Relaxed structures: P4/mbm Ta3B2(100) on Fm-3m TiN(100)

4 cells of Ta3B2(100) on 9 of TiN(100), with [001] along [01-3]; the film is strained by +3.3% and −3.6% in the plane and +0.1% along its normal. The learned potential PET-MAD placed the film on the substrate, for up to three pairs of terminations. DFT then relaxed up to 6 Å on each side of the interface, with the rest of the substrate held and the rest of the film rigid, and the same atoms of each slab alone.

The interface (32 B, 54 N, 48 Ta and 54 Ti atoms), relaxed in r2SCAN+rVV10:
188
Lattice="2.9929 5.9858 0 -11.9716 2.9929 0 0 0 38.4" pbc="T T F"
N -11.97 2.992 7.355
N -8.977 2.993 7.355
N -5.984 2.993 7.355
N -2.991 2.993 7.355
N 0.001 2.993 7.355
N -8.977 5.985 7.355
N -5.984 5.985 7.355
N -2.991 5.985 7.355
N 0.001 5.985 7.355
Ti -4.489 1.494 7.537
Ti -1.496 1.494 7.537
Ti -10.475 4.487 7.537
Ti -7.482 4.487 7.537
Ti -4.489 4.487 7.537
Ti -1.496 4.487 7.537
Ti 1.496 4.487 7.537
Ti -7.482 7.48 7.537
Ti -4.489 7.48 7.537
N -4.49 1.495 9.518
N -1.497 1.495 9.518
Ti -8.981 2.991 9.539
Ti -5.988 2.991 9.539
Ti -2.995 2.991 9.539
Ti -0.002 2.991 9.539
N -10.475 4.488 9.518
N -7.482 4.488 9.518
N -4.49 4.488 9.518
N -1.497 4.488 9.518
N 1.496 4.488 9.518
Ti -8.981 5.984 9.539
Ti -5.988 5.984 9.539
Ti -2.995 5.984 9.539
Ti -0.002 5.984 9.539
Ti 2.991 5.984 9.539
N -7.482 7.481 9.518
N -4.49 7.481 9.518
Ti -4.492 1.496 11.618
Ti -1.499 1.496 11.618
N -8.979 2.992 11.648
N -5.986 2.992 11.648
N -2.993 2.992 11.648
N 0 2.992 11.648
Ti -10.478 4.489 11.618
Ti -7.485 4.489 11.618
Ti -4.492 4.489 11.618
Ti -1.499 4.489 11.618
Ti 1.494 4.489 11.618
N -8.979 5.984 11.648
N -5.986 5.984 11.648
N -2.993 5.984 11.648
N 0 5.984 11.648
N 2.992 5.984 11.648
Ti -7.485 7.482 11.618
Ti -4.492 7.482 11.618
N -4.492 1.495 13.733
N -1.496 1.495 13.75
Ti -5.992 2.988 13.747
N -10.479 4.489 13.736
N -7.483 4.485 13.747
N -4.494 4.489 13.716
N -1.498 4.492 13.733
N 1.492 4.495 13.727
N -7.486 7.482 13.731
N -4.494 7.48 13.743
Ti 0.002 0.009 13.751
Ti -8.98 3 13.775
Ti -3.006 2.987 13.757
Ti -0.012 2.985 13.757
Ti -8.986 5.986 13.777
Ti -5.989 5.977 13.764
Ti -2.987 5.994 13.76
Ti 0.003 5.994 13.759
N -8.983 2.982 15.824
N -2.99 2.979 15.815
Ti -4.506 4.497 15.812
Ti 1.476 4.492 15.835
N -8.981 5.982 15.831
Ti -4.521 1.503 15.863
Ti -1.453 1.474 15.89
N -11.968 2.995 15.893
N -6.006 2.994 15.925
N -0.015 2.994 15.909
Ti -10.466 4.494 15.857
Ti -7.47 4.475 15.877
Ti -1.516 4.486 15.882
N -6.004 5.981 15.88
N -2.999 5.983 15.855
N -0.013 5.988 15.854
Ti -7.516 7.484 15.86
Ti -4.48 7.471 15.861
Ti -8.902 2.841 17.829
Ti -3.051 2.957 17.808
Ti -9.124 6.092 17.847
N -4.481 1.458 17.949
N -4.476 4.514 17.852
N -1.597 4.457 17.938
Ti -5.955 5.9 17.942
Ti 0.073 5.917 17.911
Ti -3.073 6.064 17.938
N -7.509 7.443 17.93
Ti -0.021 2.991 17.999
N -10.401 4.5 17.969
N 1.449 4.513 17.986
N -1.464 1.481 18.076
Ti -11.91 3.097 18.081
N -4.509 7.47 18.121
Ti -5.919 3.061 18.151
N -7.521 4.471 18.226
Ta -4.091 1.291 19.995
Ta -9.296 4.286 19.959
Ta -2.25 4.286 19.982
Ta -7.65 7.262 19.994
B -4.528 3.506 20.417
Ta -1.391 1.641 20.466
B -11.344 3.432 20.473
B -3.036 6.365 20.494
B -9.714 6.452 20.489
Ta -5.027 7.652 20.582
Ta -6.62 4.659 20.686
Ta 0.221 4.731 20.8
B -10.119 2.85 21.645
B -3.363 2.849 21.64
B -8.578 5.797 21.679
B -1.863 5.813 21.705
Ta 1.013 2.21 22.05
Ta -4.204 5.188 22.029
Ta -5.711 2.239 22.066
Ta 2.544 5.21 22.081
Ta -8.254 3.688 22.86
Ta -1.508 3.678 22.878
Ta -6.737 6.679 22.876
Ta -0.009 6.693 22.878
B -0.792 1.362 23.341
B -6.037 4.362 23.32
B 0.698 4.361 23.332
B -4.541 7.351 23.305
Ta -10.705 3.177 24.006
Ta -3.972 3.176 24
Ta -9.209 6.16 24.007
Ta -2.48 6.17 24.008
B -1.931 1.997 24.638
B -7.174 4.99 24.621
B -0.442 4.994 24.634
B -5.673 7.981 24.628
Ta -6.413 2.651 25.088
Ta 0.321 2.651 25.088
Ta -4.917 5.644 25.088
Ta 1.817 5.644 25.088
Ta -3.795 1.153 25.985
Ta -9.032 4.145 25.985
Ta -2.298 4.145 25.985
Ta -7.536 7.138 25.985
B -11.289 3.49 26.425
B -4.555 3.49 26.425
B -9.792 6.483 26.425
B -3.058 6.483 26.425
Ta -1.351 1.674 27.063
Ta -6.588 4.667 27.063
Ta 0.146 4.667 27.063
Ta -5.092 7.66 27.063
B -10.135 2.852 27.738
B -3.401 2.852 27.738
B -8.639 5.845 27.738
B -1.904 5.845 27.738
Ta -5.642 2.2 28.194
Ta 1.092 2.2 28.194
Ta -4.145 5.193 28.194
Ta 2.589 5.193 28.194
Ta -8.277 3.696 29.018
Ta -1.543 3.696 29.018
Ta -6.781 6.689 29.018
Ta -0.047 6.689 29.018
B -0.727 1.31 29.431
B -5.964 4.303 29.431
B 0.77 4.303 29.431
B -4.468 7.295 29.431
Ta -10.685 3.182 30.317
Ta -3.951 3.181 30.317
Ta -9.189 6.174 30.317
Ta -2.455 6.174 30.317
B -1.894 1.937 30.617
B -7.132 4.93 30.617
B -0.398 4.93 30.617
B -5.635 7.923 30.617
Ta -6.574 2.739 31.088
Ta 0.16 2.739 31.088
Ta -5.077 5.732 31.088
Ta 1.657 5.732 31.088

The strained slab of P4/mbm Ta3B2(100) alone (32 B and 48 Ta atoms), relaxed in r2SCAN+rVV10:
80
Lattice="2.9929 5.9858 0 -11.9716 2.9929 0 0 0 25.6" pbc="T T F"
Ta -3.971 1.237 7.24
Ta -9.208 4.23 7.24
Ta -2.474 4.23 7.24
Ta -7.712 7.223 7.24
B -11.237 3.422 7.711
B -4.503 3.422 7.711
B -9.741 6.415 7.711
B -3.007 6.415 7.711
Ta -1.355 1.678 8.013
Ta -6.592 4.671 8.013
Ta 0.142 4.671 8.013
Ta -5.096 7.664 8.013
B -10.096 2.792 8.912
B -3.362 2.792 8.912
B -8.599 5.785 8.912
B -1.865 5.785 8.912
Ta -5.72 2.221 9.305
Ta 1.014 2.221 9.305
Ta -4.224 5.214 9.305
Ta 2.51 5.214 9.305
Ta -8.287 3.696 10.143
Ta -1.554 3.696 10.143
Ta -6.791 6.689 10.143
Ta -0.057 6.689 10.143
B -0.835 1.376 10.581
B -6.072 4.369 10.581
B 0.662 4.369 10.581
B -4.576 7.362 10.581
Ta -10.747 3.179 11.264
Ta -4.013 3.179 11.264
Ta -9.251 6.172 11.264
Ta -2.517 6.172 11.264
B -1.973 2.005 11.905
B -7.211 4.997 11.905
B -0.477 4.997 11.905
B -5.714 7.99 11.905
Ta -6.452 2.658 12.352
Ta 0.282 2.658 12.352
Ta -4.955 5.651 12.352
Ta 1.778 5.651 12.352
Ta -3.833 1.16 13.25
Ta -9.071 4.153 13.25
Ta -2.337 4.153 13.25
Ta -7.575 7.146 13.25
B -11.327 3.497 13.689
B -4.593 3.497 13.689
B -9.831 6.49 13.689
B -3.097 6.49 13.689
Ta -1.39 1.682 14.327
Ta -6.627 4.675 14.327
Ta 0.107 4.675 14.327
Ta -5.131 7.667 14.327
B -10.174 2.859 15.002
B -3.44 2.859 15.002
B -8.677 5.852 15.002
B -1.943 5.852 15.002
Ta -5.68 2.207 15.458
Ta 1.054 2.207 15.458
Ta -4.184 5.2 15.458
Ta 2.55 5.2 15.458
Ta -8.316 3.704 16.282
Ta -1.582 3.704 16.282
Ta -6.819 6.697 16.282
Ta -0.085 6.697 16.282
B -0.765 1.317 16.695
B -6.003 4.31 16.695
B 0.731 4.31 16.695
B -4.506 7.303 16.695
Ta -10.724 3.189 17.581
Ta -3.99 3.189 17.581
Ta -9.228 6.182 17.581
Ta -2.494 6.182 17.581
B -1.933 1.944 17.881
B -7.171 4.937 17.881
B -0.436 4.937 17.881
B -5.674 7.93 17.881
Ta -6.613 2.746 18.352
Ta 0.121 2.746 18.352
Ta -5.116 5.739 18.352
Ta 1.618 5.739 18.352

The interface (32 B, 54 N, 48 Ta and 54 Ti atoms), relaxed in r2SCAN+rVV10:
188
Lattice="2.9929 5.9858 0 -11.9716 2.9929 0 0 0 38.4" pbc="T T F"
N -11.97 2.992 7.222
N -8.977 2.993 7.222
N -5.984 2.993 7.222
N -2.991 2.993 7.222
N 0.001 2.993 7.222
N -8.977 5.985 7.222
N -5.984 5.985 7.222
N -2.991 5.985 7.222
N 0.001 5.985 7.222
Ti -4.489 1.494 7.404
Ti -1.496 1.494 7.404
Ti -10.475 4.487 7.404
Ti -7.482 4.487 7.404
Ti -4.489 4.487 7.404
Ti -1.496 4.487 7.404
Ti 1.496 4.487 7.404
Ti -7.482 7.48 7.404
Ti -4.489 7.48 7.404
N -4.49 1.495 9.385
N -1.497 1.495 9.385
Ti -8.981 2.991 9.405
Ti -5.988 2.991 9.405
Ti -2.995 2.991 9.405
Ti -0.002 2.991 9.405
N -10.475 4.488 9.385
N -7.482 4.488 9.385
N -4.49 4.488 9.385
N -1.497 4.488 9.385
N 1.496 4.488 9.385
Ti -8.981 5.984 9.405
Ti -5.988 5.984 9.405
Ti -2.995 5.984 9.405
Ti -0.002 5.984 9.405
Ti 2.991 5.984 9.405
N -7.482 7.481 9.385
N -4.49 7.481 9.385
Ti -4.492 1.496 11.485
Ti -1.499 1.496 11.485
N -8.979 2.992 11.515
N -5.986 2.992 11.515
N -2.993 2.992 11.515
N 0 2.992 11.515
Ti -10.478 4.489 11.485
Ti -7.485 4.489 11.485
Ti -4.492 4.489 11.485
Ti -1.499 4.489 11.485
Ti 1.494 4.489 11.485
N -8.979 5.984 11.515
N -5.986 5.984 11.515
N -2.993 5.984 11.515
N 0 5.984 11.515
N 2.992 5.984 11.515
Ti -7.485 7.482 11.485
Ti -4.492 7.482 11.485
N -4.492 1.492 13.595
N -1.501 1.496 13.606
Ti -11.966 2.993 13.64
Ti -8.984 3.001 13.622
Ti -5.978 2.988 13.636
Ti -3 2.987 13.586
Ti -0.004 2.988 13.636
N -10.473 4.487 13.609
N -7.49 4.487 13.612
N -4.493 4.487 13.609
N -1.503 4.485 13.589
N 1.496 4.491 13.604
Ti -8.978 5.979 13.619
Ti -5.996 5.981 13.64
Ti -2.996 5.976 13.626
Ti -0.01 5.995 13.64
N -7.482 7.479 13.604
N -4.494 7.48 13.604
N -0.011 0.016 15.721
Ti -4.462 1.495 15.704
Ti -1.527 1.516 15.75
N -5.985 2.983 15.693
N -3 2.988 15.715
N -0.001 2.998 15.679
Ti -1.55 4.486 15.707
Ti 1.505 4.501 15.749
N -5.987 5.98 15.711
N -0.004 5.981 15.747
Ti -7.492 7.501 15.708
Ti -4.507 7.488 15.75
N -8.977 2.997 15.779
Ti -10.447 4.475 15.752
Ti -7.491 4.481 15.764
Ti -4.473 4.458 15.761
N -8.979 5.985 15.777
N -3.011 5.984 15.763
Ti -5.904 2.859 17.711
Ti -0.011 3.056 17.661
Ti -6.085 6.126 17.726
N -4.441 1.5 17.848
N -4.547 4.449 17.828
N -1.531 4.465 17.786
N 1.465 4.499 17.809
Ti -0.093 6.061 17.825
N -4.502 7.494 17.816
Ti -8.939 8.885 17.765
N -1.495 1.542 17.853
N -10.51 4.492 17.902
N -7.418 4.489 17.872
Ti -2.98 5.867 17.871
N -7.502 7.514 17.86
Ti -9.03 3.07 18.037
Ti -8.915 5.946 17.953
Ti -2.95 3.027 18.334
Ta -0.65 1.614 19.8
Ta -5.489 4.523 19.769
Ta 1.181 4.544 19.853
Ta -4.27 7.522 19.866
B -9.017 2.744 20.604
B -2.384 2.726 20.657
B -7.542 5.603 20.691
B -0.735 5.636 20.659
Ta -8.274 8.003 20.842
Ta -4.636 2.027 20.851
Ta -9.847 5.046 20.912
Ta -3.056 5.062 20.971
Ta -1.946 0.532 21.899
Ta -7.204 3.545 21.883
Ta -0.473 3.544 21.875
Ta -5.72 6.488 21.879
B 0.285 1.198 22.201
B -4.942 4.181 22.223
B 1.806 4.18 22.227
B -3.461 7.19 22.23
Ta -9.668 3.038 22.915
Ta -2.943 3.019 22.935
Ta -8.179 6.023 22.928
Ta -1.431 6.033 22.926
B -0.872 1.847 23.613
B -6.106 4.828 23.609
B 0.629 4.829 23.608
B -4.623 7.826 23.599
Ta -5.357 2.486 24.025
Ta -10.59 5.478 24.027
Ta -3.852 5.478 24.038
Ta -9.084 8.473 24.027
Ta -2.73 0.991 24.926
Ta -7.97 3.981 24.927
Ta -1.233 3.983 24.931
Ta -6.471 6.979 24.926
B -10.221 3.329 25.355
B -3.487 3.329 25.355
B -8.725 6.322 25.355
B -1.991 6.322 25.355
Ta -0.292 1.518 26.018
Ta -5.529 4.51 26.018
Ta 1.205 4.51 26.018
Ta -4.033 7.503 26.018
B -9.065 2.694 26.667
B -2.331 2.694 26.667
B -7.569 5.687 26.667
B -0.835 5.687 26.667
Ta -4.602 2.048 27.116
Ta -9.839 5.041 27.116
Ta -3.105 5.041 27.116
Ta -8.343 8.034 27.116
Ta -1.955 0.537 27.992
Ta -7.192 3.53 27.992
Ta -0.458 3.53 27.992
Ta -5.696 6.523 27.992
B 0.29 1.194 28.478
B -4.948 4.187 28.478
B 1.786 4.187 28.478
B -3.451 7.18 28.478
Ta -9.635 3.01 29.058
Ta -2.901 3.01 29.058
Ta -8.139 6.003 29.058
Ta -1.405 6.003 29.058
B -0.893 1.852 29.738
B -6.13 4.845 29.738
B 0.604 4.845 29.738
B -4.634 7.838 29.738
Ta -5.375 2.482 30.261
Ta -10.612 5.475 30.261
Ta -3.878 5.475 30.261
Ta -9.116 8.468 30.261
Ta -2.764 1.052 31.038
Ta -8.001 4.045 31.038
Ta -1.267 4.045 31.038
Ta -6.505 7.038 31.038
B -10.135 3.307 31.23
B -3.401 3.307 31.23
B -8.639 6.3 31.23
B -1.905 6.3 31.23

The strained slab of P4/mbm Ta3B2(100) alone (32 B and 48 Ta atoms), relaxed in r2SCAN+rVV10:
80
Lattice="2.9929 5.9858 0 -11.9716 2.9929 0 0 0 25.6" pbc="T T F"
Ta -0.471 1.544 7.114
Ta -5.708 4.537 7.114
Ta 1.026 4.537 7.114
Ta -4.212 7.529 7.114
B -9.047 2.627 7.94
B -2.313 2.627 7.94
B -7.551 5.62 7.94
B -0.816 5.62 7.94
Ta -4.61 2.038 8.15
Ta -9.848 5.031 8.15
Ta -3.114 5.031 8.15
Ta -8.351 8.024 8.15
Ta -1.988 0.521 9.099
Ta -7.226 3.514 9.099
Ta -0.492 3.514 9.099
Ta -5.73 6.506 9.099
B 0.265 1.183 9.436
B -4.973 4.176 9.436
B 1.761 4.176 9.436
B -3.476 7.169 9.436
Ta -9.705 3.021 10.168
Ta -2.971 3.021 10.168
Ta -8.209 6.014 10.168
Ta -1.475 6.014 10.168
B -0.903 1.829 10.858
B -6.141 4.822 10.858
B 0.593 4.822 10.858
B -4.644 7.815 10.858
Ta -5.384 2.475 11.265
Ta -10.622 5.468 11.265
Ta -3.888 5.468 11.265
Ta -9.126 8.461 11.265
Ta -2.762 0.98 12.164
Ta -7.999 3.973 12.164
Ta -1.265 3.973 12.164
Ta -6.503 6.965 12.164
B -10.252 3.318 12.592
B -3.518 3.318 12.592
B -8.756 6.311 12.592
B -2.022 6.311 12.592
Ta -0.322 1.507 13.256
Ta -5.56 4.5 13.256
Ta 1.174 4.5 13.256
Ta -4.064 7.493 13.256
B -9.096 2.683 13.905
B -2.362 2.683 13.905
B -7.599 5.676 13.905
B -0.865 5.676 13.905
Ta -4.632 2.038 14.354
Ta -9.87 5.031 14.354
Ta -3.136 5.031 14.354
Ta -8.373 8.024 14.354
Ta -1.985 0.526 15.23
Ta -7.223 3.519 15.23
Ta -0.489 3.519 15.23
Ta -5.727 6.512 15.23
B 0.259 1.184 15.716
B -4.978 4.176 15.716
B 1.756 4.176 15.716
B -3.482 7.169 15.716
Ta -9.666 3 16.295
Ta -2.932 3 16.295
Ta -8.17 5.992 16.295
Ta -1.436 5.992 16.295
B -0.923 1.842 16.975
B -6.161 4.835 16.975
B 0.573 4.835 16.975
B -4.665 7.828 16.975
Ta -5.405 2.472 17.498
Ta -10.643 5.465 17.498
Ta -3.909 5.464 17.498
Ta -9.146 8.457 17.498
Ta -2.794 1.041 18.275
Ta -8.032 4.034 18.275
Ta -1.298 4.034 18.275
Ta -6.535 7.027 18.275
B -10.166 3.297 18.468
B -3.432 3.297 18.468
B -8.67 6.29 18.468
B -1.936 6.289 18.468

The interface (32 B, 54 N, 48 Ta and 54 Ti atoms), relaxed in r2SCAN+rVV10:
188
Lattice="2.9929 5.9858 0 -11.9716 2.9929 0 0 0 38.4" pbc="T T F"
N -11.97 2.992 7.239
N -8.977 2.993 7.239
N -5.984 2.993 7.239
N -2.991 2.993 7.239
N 0.001 2.993 7.239
N -8.977 5.985 7.239
N -5.984 5.985 7.239
N -2.991 5.985 7.239
N 0.001 5.985 7.239
Ti -4.489 1.494 7.421
Ti -1.496 1.494 7.421
Ti -10.475 4.487 7.421
Ti -7.482 4.487 7.421
Ti -4.489 4.487 7.421
Ti -1.496 4.487 7.421
Ti 1.496 4.487 7.421
Ti -7.482 7.48 7.421
Ti -4.489 7.48 7.421
N -4.49 1.495 9.402
N -1.497 1.495 9.402
Ti -8.981 2.991 9.422
Ti -5.988 2.991 9.422
Ti -2.995 2.991 9.422
Ti -0.002 2.991 9.422
N -10.475 4.488 9.402
N -7.482 4.488 9.402
N -4.49 4.488 9.402
N -1.497 4.488 9.402
N 1.496 4.488 9.402
Ti -8.981 5.984 9.422
Ti -5.988 5.984 9.422
Ti -2.995 5.984 9.422
Ti -0.002 5.984 9.422
Ti 2.991 5.984 9.422
N -7.482 7.481 9.402
N -4.49 7.481 9.402
Ti -4.492 1.496 11.503
Ti -1.499 1.496 11.503
N -8.979 2.992 11.532
N -5.986 2.992 11.532
N -2.993 2.992 11.532
N 0 2.992 11.532
Ti -10.478 4.489 11.503
Ti -7.485 4.489 11.503
Ti -4.492 4.489 11.503
Ti -1.499 4.489 11.503
Ti 1.494 4.489 11.503
N -8.979 5.984 11.532
N -5.986 5.984 11.532
N -2.993 5.984 11.532
N 0 5.984 11.532
N 2.992 5.984 11.532
Ti -7.485 7.482 11.503
Ti -4.492 7.482 11.503
N -4.491 1.495 13.622
N -1.492 1.496 13.639
Ti -8.974 3.001 13.635
Ti -5.985 3.007 13.623
Ti -2.99 2.989 13.642
Ti 0 2.989 13.62
N -10.476 4.488 13.637
N -7.478 4.494 13.642
N -4.491 4.496 13.622
N -1.495 4.487 13.629
N 1.496 4.488 13.613
Ti -8.987 5.982 13.645
Ti -5.99 5.991 13.627
Ti -2.993 5.986 13.647
Ti 0.004 5.976 13.638
N -7.481 7.486 13.629
N -4.489 7.488 13.6
Ti -11.965 3.001 13.652
Ti -1.48 1.498 15.749
N -3.001 2.993 15.694
Ti -4.502 4.512 15.734
Ti 1.475 4.509 15.73
N -8.979 5.987 15.726
N -2.985 5.984 15.735
Ti -4.49 7.523 15.706
Ti -4.501 1.491 15.762
N -8.982 3.005 15.752
N -5.972 3.009 15.777
N -0.003 2.978 15.78
Ti -10.489 4.496 15.802
Ti -7.437 4.495 15.764
Ti -1.473 4.461 15.76
N -5.973 5.998 15.775
N -0.009 5.98 15.759
N 2.991 5.985 15.79
Ti -7.487 7.483 15.773
Ti -3.038 2.941 17.692
Ti -9.034 5.992 17.726
N -4.4 7.5 17.706
N -1.608 4.436 17.848
N 1.512 4.459 17.793
Ti -3.057 6.063 17.757
N -7.567 7.454 17.83
Ti 0.005 0.033 17.89
N -4.488 1.465 17.868
N -1.515 1.534 17.935
Ti -8.883 2.872 17.859
N -10.427 4.471 17.949
N -7.431 4.521 17.853
Ti 0.047 5.904 17.868
Ti -5.921 3.07 18.024
N -4.434 4.533 17.993
Ti -5.957 6.098 17.982
Ti -0.016 3.088 18.205
B -1.892 1.793 19.447
B -7.454 4.719 19.384
B -0.509 4.838 19.878
B -5.855 7.79 19.888
Ta -4.385 1.236 19.988
Ta -2.763 4.248 19.989
Ta -9.864 4.292 20.02
Ta -8.05 7.244 20.026
Ta -6.903 2.63 20.836
Ta 1.385 5.637 20.859
Ta -5.38 5.655 20.86
Ta -0.117 2.736 20.97
B -4.612 3.34 21.33
B -3.168 6.335 21.332
B -9.861 6.345 21.385
B -11.381 3.332 21.457
Ta -2.596 2.164 21.896
Ta -7.852 5.133 21.889
Ta -1.122 5.192 22.012
Ta -6.374 8.147 22.03
B -0.581 0.996 22.641
B -5.816 3.975 22.563
B -4.31 6.962 22.619
B 0.946 4.016 22.659
Ta -5.044 1.654 23.066
Ta -10.279 4.644 23.117
Ta -3.556 4.626 23.077
Ta -8.785 7.617 23.106
Ta -7.65 3.139 23.948
Ta -6.159 6.107 23.949
Ta -0.93 3.133 23.967
Ta 0.578 6.14 23.963
B -9.91 2.488 24.418
B -3.183 2.488 24.378
B -8.405 5.474 24.386
B -1.687 5.486 24.409
Ta 0.007 0.675 25.066
Ta -5.23 3.668 25.066
Ta 1.504 3.668 25.066
Ta -3.734 6.66 25.066
B -2.036 1.856 25.732
B -7.273 4.849 25.732
B -0.539 4.849 25.732
B -5.777 7.842 25.732
Ta -4.292 1.198 26.151
Ta -9.53 4.191 26.151
Ta -2.796 4.191 26.151
Ta -8.033 7.184 26.151
Ta -6.91 2.7 27.052
Ta -0.176 2.7 27.052
Ta -5.414 5.693 27.052
Ta 1.32 5.693 27.052
B -11.394 3.354 27.466
B -4.66 3.354 27.466
B -9.897 6.347 27.466
B -3.163 6.347 27.466
Ta -2.599 2.161 28.148
Ta -7.836 5.154 28.148
Ta -1.102 5.154 28.148
Ta -6.34 8.147 28.148
B -0.591 1 28.855
B -5.828 3.993 28.855
B 0.906 3.992 28.855
B -4.332 6.985 28.855
Ta -5.078 1.665 29.22
Ta -10.316 4.657 29.22
Ta -3.582 4.657 29.22
Ta -8.819 7.65 29.22
Ta -7.685 3.148 30.136
Ta -0.951 3.148 30.136
Ta -6.189 6.141 30.136
Ta 0.545 6.141 30.136
B -9.984 2.542 30.355
B -3.25 2.542 30.355
B -8.487 5.535 30.355
B -1.753 5.535 30.355
Ta 0.144 0.644 31.186
Ta -5.094 3.637 31.186
Ta 1.64 3.637 31.186
Ta -3.597 6.63 31.186

The strained slab of P4/mbm Ta3B2(100) alone (32 B and 48 Ta atoms), relaxed in r2SCAN+rVV10:
80
Lattice="2.9929 5.9858 0 -11.9716 2.9929 0 0 0 25.6" pbc="T T F"
B -2.086 1.893 7.092
B -7.323 4.886 7.092
B -0.589 4.886 7.092
B -5.827 7.879 7.092
Ta -4.216 1.131 7.33
Ta -9.454 4.124 7.33
Ta -2.72 4.124 7.33
Ta -7.957 7.117 7.33
Ta -6.85 2.708 8.091
Ta -0.116 2.708 8.091
Ta -5.354 5.701 8.091
Ta 1.38 5.701 8.091
B -11.329 3.337 8.597
B -4.595 3.337 8.597
B -9.833 6.33 8.597
B -3.099 6.33 8.597
Ta -2.582 2.176 9.299
Ta -7.819 5.169 9.299
Ta -1.085 5.169 9.299
Ta -6.323 8.162 9.299
B -0.534 1.001 9.855
B -5.772 3.994 9.855
B 0.962 3.994 9.855
B -4.275 6.986 9.855
Ta -5.04 1.664 10.353
Ta -10.277 4.657 10.353
Ta -3.543 4.657 10.353
Ta -8.781 7.65 10.353
Ta -7.614 3.136 11.244
Ta -0.88 3.136 11.244
Ta -6.118 6.129 11.244
Ta 0.616 6.129 11.244
B -9.891 2.497 11.686
B -3.157 2.497 11.686
B -8.395 5.49 11.686
B -1.66 5.49 11.686
Ta 0.037 0.682 12.348
Ta -5.201 3.675 12.348
Ta 1.533 3.675 12.348
Ta -3.704 6.668 12.348
B -2.006 1.864 13.014
B -7.244 4.857 13.014
B -0.51 4.857 13.014
B -5.747 7.85 13.014
Ta -4.263 1.206 13.432
Ta -9.5 4.199 13.432
Ta -2.766 4.199 13.432
Ta -8.004 7.192 13.432
Ta -6.881 2.708 14.334
Ta -0.147 2.708 14.334
Ta -5.385 5.701 14.334
Ta 1.349 5.701 14.334
B -11.364 3.362 14.748
B -4.63 3.362 14.748
B -9.868 6.355 14.748
B -3.134 6.355 14.748
Ta -2.57 2.169 15.43
Ta -7.807 5.162 15.43
Ta -1.073 5.162 15.43
Ta -6.311 8.155 15.43
B -0.561 1.007 16.137
B -5.799 4 16.137
B 0.935 4 16.137
B -4.302 6.993 16.137
Ta -5.049 1.672 16.502
Ta -10.286 4.665 16.502
Ta -3.552 4.665 16.502
Ta -8.79 7.658 16.502
Ta -7.656 3.155 17.418
Ta -0.922 3.155 17.418
Ta -6.16 6.148 17.418
Ta 0.574 6.148 17.418
B -9.954 2.55 17.637
B -3.22 2.55 17.637
B -8.458 5.543 17.637
B -1.724 5.543 17.637
Ta 0.173 0.652 18.468
Ta -5.064 3.645 18.468
Ta 1.67 3.645 18.468
Ta -3.568 6.638 18.468
